Relaxed structures from a DFT study of these cases:
- an O vacancy with added H near the interface of amorphous HfO2 on amorphous InGa3Zn2O8
- an O vacancy near the interface of amorphous HfO2 on amorphous InGa3Zn2O8

They can include metastable forms and reference structures, such as a clean host or a free molecule. Learned potentials proposed many of the starting structures, and made any amorphous part.

A periodic cell (Ga30HHf40In10O159Zn20, charge +1), relaxed in HSE06:
260
Lattice="11 0 0 0 11 0 0 0 25.96" pbc="T T T"
Ga 0.814 4.879 0.167
O 0.588 1.322 0.334
Ga 1.791 9.347 0.535
O 4.265 0 0.646
O 4.491 5.778 0.692
O 0.539 8.028 0.797
O 10.221 5.844 0.938
O 3.442 8.481 0.906
Zn 4.736 1.902 0.976
In 9.685 2.475 1.083
O 7.661 10.002 1.307
O 1.794 5.541 1.629
Zn 7.265 0.892 1.712
O 7.155 5.875 1.68
Zn 7.04 7.997 1.779
In 9.741 9.845 1.813
O 0.993 10.352 1.908
Zn 5.704 4.581 2.024
Ga 1.352 1.286 2.079
O 3.097 2.031 2.127
O 6.189 2.634 2.149
Ga 4.497 9.793 2.089
O 0.52 3.026 2.309
Ga 0.479 6.778 2.263
O 9 7.82 2.293
O 9.329 0.876 2.43
In 3.463 6.803 2.406
Ga 8.841 5.626 2.522
O 8.861 3.737 2.598
Zn 2.545 3.856 2.552
O 5.738 0.083 2.949
O 5.239 8.101 2.866
O 1.694 7.85 3.145
O 4.191 4.887 3.233
O 3.319 10.217 3.44
O 10.521 5.812 3.533
Zn 4.047 1.073 3.662
Zn 7.456 2.933 3.682
Ga 1.512 9.675 3.678
Ga 0.072 4.063 3.801
O 1.124 0.756 4.008
O 10.226 9.675 3.978
O 8.077 6.107 4.265
O 1.816 4.315 4.399
In 8.979 7.992 4.435
Ga 6.697 10.681 4.436
In 10.025 0.805 4.456
O 3.598 6.916 4.746
Ga 5.471 7.842 4.75
O 7.07 8.932 4.682
O 7.937 1.073 4.843
Ga 3.417 5.035 4.94
O 10.26 2.922 4.992
O 3.681 2.048 5.223
O 6.524 3.703 5.157
O 1.622 9.29 5.52
Ga 7.255 5.28 5.66
O 5.79 0.31 5.902
In 1.892 1.296 5.89
O 5.986 6.554 5.958
Ga 2.78 8 5.992
Zn 4.947 3.059 6.261
O 9.783 7.843 6.329
O 4.535 8.731 6.309
O 10.783 0.347 6.494
Zn 10.975 9.342 6.52
Ga 7.339 1.227 6.655
O 3.681 4.59 6.687
Ga 10.483 3.332 6.755
O 0.037 5.046 7.025
Ga 4.628 10.446 7
O 8.27 5.174 7.243
O 2.922 0.07 7.284
O 1.125 2.634 7.284
Ga 9.747 6.324 7.303
O 9.091 2.361 7.523
Zn 1.937 5.152 7.467
O 2.17 7.176 7.497
O 6.296 2.431 7.572
Zn 5.519 7.372 7.608
O 8.217 10.816 7.56
Ga 9.823 0.66 8.072
O 0.381 9.638 8.5
O 5.552 10.594 8.552
In 7.716 3.599 8.738
O 6.995 8.041 8.695
Ga 2.108 10.296 8.747
Ga 7.234 9.848 8.921
Zn 1.884 2.491 8.963
O 10.139 6.826 9.037
O 4.561 6.612 9.146
Zn 5.414 1.465 9.204
O 3.886 2.802 9.191
Ga 2.774 7.274 9.281
O 3.4 9.123 9.341
Ga 4.313 4.633 9.493
O 2.441 5.324 9.524
O 6.196 4.707 9.697
Ga 10.8 8.42 9.769
O 1.905 0.66 9.927
O 9.874 0.831 9.924
O 7.195 1.972 10.061
O 9.301 3.915 10.126
In 6.498 6.773 10.298
Ga 9.749 5.654 10.392
O 1.378 7.771 10.488
Ga 8.131 0.351 10.596
O 1.395 3.066 10.753
Ga 4.324 9.814 10.838
O 9.525 9.086 10.884
O 4.739 0.605 10.95
Zn 0.372 0.263 11.089
In 3.221 1.952 11.236
O 8.371 6.486 11.234
H 6.684 9.641 11.225
O 3.8 4.159 11.442
Ga 1.976 4.825 11.37
O 5.972 8.997 11.358
O 0.132 5.266 11.545
Zn 6.778 2.555 11.767
In 10.434 3.171 11.768
O 5.432 6.582 12.045
Ga 9.111 7.902 12.213
O 3.395 9.052 12.217
O 0.752 9.877 12.346
O 7.648 0.839 12.423
Ga 1.586 8.194 12.364
Ga 4.924 4.988 12.604
O 10.877 1.407 12.736
O 2.262 6.368 12.799
O 6.222 3.75 13.001
O 10.698 7.408 13.034
O 2.821 1.098 13.057
O 1.492 3.829 13.226
Zn 5.952 8.033 13.22
O 7.883 8.076 13.535
O 9.856 4.148 13.644
Zn 3.061 10.25 13.642
Zn 10.494 10.434 13.6
Hf 0.334 5.598 13.727
Hf 1.428 2.065 14.067
Hf 7.287 0.73 14.388
O 4.431 5.17 14.409
O 1.968 8.451 14.366
Zn 8.428 6.791 14.849
Hf 3.228 6.897 14.773
O 8.96 10.669 14.773
O 5.608 1.96 14.892
O 5.007 7.926 14.907
Hf 5.877 3.96 15.104
O 7.529 5.009 15.239
O 0.612 10.974 15.214
O 1.681 5.635 15.333
O 6.05 10.501 15.35
O 8.375 2.139 15.357
O 10.148 5.922 15.464
O 3.291 10.458 15.543
O 2.822 2.322 15.584
O 0.096 2.442 15.609
Hf 9.357 3.983 15.717
Hf 9.933 0.86 16.144
Hf 4.446 0.932 16.215
Hf 1.526 9.429 16.213
O 7.78 7.61 16.458
Hf 6.098 8.8 16.559
O 2.677 7.596 16.695
O 10.936 8.086 16.76
O 5.577 4.039 17.067
O 10.997 4.186 17.114
Hf 0.738 6.221 17.071
Hf 1.781 3.028 17.196
O 10.119 10.395 17.532
O 5.889 1.206 17.632
O 8.483 4.417 17.551
O 5.372 7.166 17.623
Hf 9.128 8.494 17.825
O 9.478 1.889 17.877
O 3.486 1.955 17.941
Hf 6.877 5.714 17.913
O 7.49 9.73 17.871
O 2.226 10.062 17.931
O 2.202 4.864 18.036
O 4.929 9.709 18.003
O 1.005 1.7 18.451
Hf 3.616 8.1 18.514
Hf 5.286 2.88 18.817
Hf 9.988 3.719 18.898
O 10.728 5.828 18.909
O 8.196 6.913 18.861
O 1.62 7.559 19.05
Hf 6.391 10.964 19.243
Hf 10.061 0.465 19.263
Hf 2.662 0.505 19.352
O 6.074 4.818 19.477
O 10.113 8.485 19.592
O 3.777 6.477 19.741
O 6.905 2.132 19.797
O 4.616 0.952 20.006
Hf 1.744 5.659 19.95
O 8.351 10.831 20.119
O 8.778 4.567 20.218
O 3.222 9.468 20.156
O 0.761 10.829 20.185
O 0.693 3.906 20.253
O 9.847 2.128 20.447
O 4.208 3.466 20.449
Hf 9.456 6.528 20.497
Hf 0.939 8.818 20.583
O 6.137 9.785 20.957
O 2.335 1.671 21.107
Hf 4.696 5.346 21.231
Hf 7.559 3.311 21.307
O 0.393 6.821 21.301
O 8.089 7.743 21.385
Hf 0.526 2.334 21.538
O 2.6 5.577 21.777
Hf 8.102 9.68 21.839
Hf 4.362 9.084 21.895
Hf 4.182 2.038 22.011
O 6.599 4.94 22.019
O 5.278 7.217 22.021
O 10.283 9.532 21.958
O 2.267 8.454 22.183
O 9.098 5.699 22.444
O 4.197 0.003 22.529
O 6.194 2.177 22.502
O 8.652 2.85 22.939
O 4.21 3.995 22.915
Hf 7.21 6.721 22.947
O 0.427 3.517 23.116
Hf 1.601 6.784 23.101
O 0.419 0.97 23.218
O 7.167 8.759 23.498
O 8.676 10.784 23.52
Hf 10.671 10.185 23.779
Hf 9.609 4.412 23.883
O 3.13 1.741 24.024
O 0.282 8.22 23.974
O 4.258 8.964 24.017
Hf 7.061 2.239 24.412
O 3.085 6.392 24.407
O 0.268 5.814 24.509
O 5.769 5.998 24.452
Hf 3.888 10.895 24.563
O 6.045 0.351 24.681
Hf 1.23 2.22 24.659
O 8.463 6.584 24.695
Hf 4.102 4.521 24.798
O 1.891 10.287 24.94
O 8 3.95 25.074
Hf 7.472 10.001 25.155
Hf 4.628 7.491 25.342
O 5.386 3.044 25.414
Hf 10.153 7.384 25.41
O 10.637 3.51 25.518
O 2.291 3.854 25.47
O 9.587 9.435 25.532
Zn 7.181 5.527 25.782
O 8.172 1.327 25.882
O 6.277 8.411 25.955

A periodic cell (Ga30Hf40In10O160Zn20), relaxed in r2SCAN:
260
Lattice="11 0 0 0 11 0 0 0 25.96" pbc="T T T"
O 0.656 1.325 0.333
Ga 1.876 9.333 0.56
Ga 0.977 4.462 0.702
O 4.38 10.947 0.652
O 4.577 5.672 0.756
In 9.609 2.47 0.948
O 10.438 5.765 0.915
O 0.446 8.183 0.888
O 3.498 8.414 0.898
Zn 4.865 1.846 1.01
O 7.818 9.861 1.302
O 1.913 5.677 1.724
O 7.259 5.871 1.683
Zn 7.382 0.74 1.753
Zn 7.153 7.94 1.769
In 9.911 9.755 1.763
O 1.207 10.428 1.919
Ga 1.477 1.37 2.04
Zn 5.773 4.616 2.071
Ga 4.582 9.733 2.08
O 3.261 1.975 2.194
O 6.21 2.673 2.19
O 0.704 3.223 2.208
O 9.42 0.866 2.334
Ga 0.553 6.854 2.271
O 9.102 7.71 2.363
O 8.902 3.735 2.491
In 3.516 6.754 2.494
Ga 8.933 5.619 2.594
O 5.327 8.066 2.832
O 5.887 0.023 2.956
O 1.75 7.926 3.175
Zn 3.208 3.455 3.397
O 4.437 5.003 3.542
O 3.464 10.118 3.52
Zn 7.561 2.92 3.616
O 10.64 5.846 3.551
Ga 1.568 9.725 3.697
Zn 4.196 0.891 3.771
Ga 0.395 4.191 3.81
O 10.376 9.709 3.907
O 1.221 0.939 3.952
O 8.195 6.064 4.349
In 10.124 0.892 4.362
In 9.107 8.002 4.476
Ga 6.83 10.711 4.515
O 2.039 4.458 4.642
Ga 5.496 7.951 4.716
O 8.049 1.126 4.776
O 7.145 8.946 4.755
O 10.411 3.089 4.912
O 3.56 7.15 4.861
O 3.697 2.218 5.052
O 6.786 3.52 5.285
Ga 3.595 5.351 5.27
O 1.675 9.544 5.579
Ga 7.246 5.261 5.666
O 5.866 6.487 5.774
O 5.83 0.514 5.864
In 1.873 1.482 5.915
Ga 2.851 8.292 6.118
Zn 5.005 3.061 6.205
O 10.822 0.486 6.412
O 9.785 8.073 6.416
O 4.669 8.896 6.382
Ga 7.409 1.615 6.549
Zn 0.036 9.492 6.63
Ga 10.419 3.67 6.665
O 4.031 4.651 6.905
Ga 4.78 10.627 7.074
O 0.995 2.857 7.244
O 10.52 5.402 7.218
O 3.074 0.322 7.304
O 8.975 2.64 7.339
O 7.873 5.453 7.424
O 8.188 0.095 7.546
Zn 5.788 7.435 7.452
Ga 9.101 6.876 7.631
O 2.118 7.573 7.645
O 6.228 2.549 7.659
Ga 9.815 0.965 7.894
Zn 1.07 5.967 8.042
O 7.48 8.043 8.209
O 0.486 9.891 8.591
Ga 7.379 9.838 8.719
O 5.685 10.73 8.686
In 7.649 3.776 8.84
Ga 4.184 4.794 8.819
Ga 2.219 10.574 8.767
Zn 1.749 2.797 8.929
O 4.597 6.849 8.891
Zn 5.351 1.749 9.198
O 3.714 2.994 9.184
O 10.163 7.213 9.228
Ga 2.918 7.592 9.376
O 2.408 5.625 9.495
O 3.453 9.418 9.499
O 10.028 1.31 9.647
O 5.916 4.738 9.659
O 1.941 0.929 9.945
Ga 10.974 8.767 9.956
O 7.284 2.114 10.185
O 9.099 4.366 10.229
O 8.577 10.075 10.248
In 6.244 6.723 10.27
O 6.214 8.927 10.494
Ga 9.56 6.083 10.621
O 1.498 7.92 10.649
O 1.182 3.372 10.693
Ga 4.774 10.127 10.672
Zn 0.362 0.533 10.908
Ga 8.559 0.917 10.854
O 4.755 1.022 10.974
O 8.147 7.101 11.176
In 3.036 2.224 11.304
Ga 1.866 5.111 11.295
Ga 7.802 8.916 11.487
O 10.993 5.565 11.646
In 10.306 3.361 11.736
O 3.479 4.235 11.708
Zn 6.212 2.215 11.84
O 0.003 9.648 11.76
O 5.287 6.632 12.113
O 9.991 1.278 12.181
O 7.309 0.655 12.361
O 4.309 9.586 12.377
Ga 1.004 8.047 12.525
Ga 4.833 4.982 12.65
O 2.033 6.401 12.82
O 2.187 1.096 12.92
O 5.8 3.498 13.15
Zn 5.502 8.282 13.177
O 7.367 8.984 13.242
O 1.008 3.668 13.333
Zn 10.384 10.678 13.344
Zn 2.92 10.341 13.363
O 9.363 4.287 13.47
O 10.439 7.46 13.495
Hf 0.074 5.491 13.844
O 1.916 8.655 14.079
Hf 7.126 0.375 14.291
Zn 8.863 8.212 14.324
O 4.196 5.2 14.421
Hf 1.469 2.137 14.527
Hf 3.081 6.917 14.668
O 8.924 10.409 14.703
O 5.429 1.593 15.026
O 4.901 7.807 14.954
O 0.489 10.989 15.005
O 10.59 2.402 15.24
Hf 5.165 3.62 15.242
O 1.582 5.677 15.235
O 8.127 1.817 15.292
Hf 8.812 3.841 15.387
O 6.034 10.173 15.421
O 3.085 10.384 15.36
O 6.93 4.625 15.566
O 2.83 0.803 15.7
O 2.795 3.108 15.738
O 10.105 5.423 15.664
Hf 9.786 0.769 16.021
O 8.043 7.757 16.005
Hf 1.263 9.383 16.271
Hf 4.693 0.341 16.519
Hf 6.181 8.426 16.472
O 2.598 7.661 16.566
O 10.918 7.828 16.67
Hf 0.683 5.928 17.008
O 0.399 3.762 17.202
O 5.232 3.766 17.258
O 10.37 10.184 17.349
O 8.57 4.065 17.472
O 5.485 6.883 17.581
O 6.164 0.98 17.742
Hf 2.206 3.093 17.684
Hf 9.143 8.264 17.75
O 4.843 9.53 17.671
O 9.534 1.604 17.847
Hf 6.867 5.269 17.755
O 2.231 9.955 17.867
O 3.684 1.627 18.028
O 2.388 5.075 18.025
O 7.507 9.451 17.97
Hf 3.613 7.944 18.421
O 1.162 1.465 18.534
O 8.25 6.616 18.581
Hf 10.113 3.436 18.748
Hf 5.438 2.592 18.947
O 10.795 5.619 18.867
O 1.681 7.513 19.098
Hf 10.335 0.258 19.154
Hf 2.809 0.265 19.413
Hf 6.706 10.847 19.383
O 6.328 4.467 19.481
O 10.121 8.289 19.541
O 3.877 6.373 19.757
O 7.141 1.907 19.907
O 1.028 3.688 20.044
Hf 1.801 5.603 19.964
O 3.529 9.323 20.037
O 4.82 0.798 20.085
O 8.625 10.643 20.127
O 8.974 4.325 20.152
O 0.914 10.578 20.24
O 10.073 1.922 20.358
O 4.25 3.338 20.445
Hf 9.46 6.312 20.396
Hf 0.892 8.609 20.643
O 6.311 9.666 21.019
O 2.47 1.462 21.107
Hf 7.667 3.267 21.313
Hf 4.713 5.223 21.264
O 0.383 6.612 21.299
O 8.126 7.556 21.304
Hf 0.682 2.214 21.475
O 2.664 5.451 21.783
Hf 4.459 8.942 21.873
Hf 8.259 9.5 21.859
O 6.6 4.818 22.026
O 10.381 9.256 22.04
Hf 4.276 1.913 22.056
O 5.349 7.088 22.053
O 2.368 8.293 22.069
O 9.056 5.48 22.351
O 6.261 2.087 22.495
O 4.263 10.859 22.522
O 8.718 2.748 22.949
Hf 7.288 6.574 22.943
O 0.519 3.411 23.043
O 4.249 3.896 22.952
Hf 1.703 6.65 23.142
O 0.516 0.861 23.184
O 7.331 8.594 23.506
O 8.784 10.696 23.468
Hf 10.804 10.073 23.809
Hf 9.724 4.336 23.881
O 3.234 1.647 24.007
O 4.307 8.831 24.022
O 0.6 8.181 24.102
O 0.247 5.748 24.266
Hf 7.139 2.106 24.38
O 3.191 6.259 24.419
O 5.889 5.88 24.507
O 6.125 0.22 24.607
Hf 1.32 2.151 24.625
Hf 3.988 10.781 24.561
O 8.61 6.396 24.668
Hf 4.178 4.398 24.86
O 1.969 10.292 24.961
Hf 7.585 9.899 25.138
O 8.171 3.76 25.187
O 5.501 2.922 25.387
Hf 10.325 7.203 25.369
Hf 4.712 7.38 25.382
O 9.648 9.293 25.422
O 10.779 3.475 25.497
O 2.392 3.724 25.57
Zn 7.316 5.368 25.814
O 8.198 1.127 25.854
O 6.337 8.364 25.942
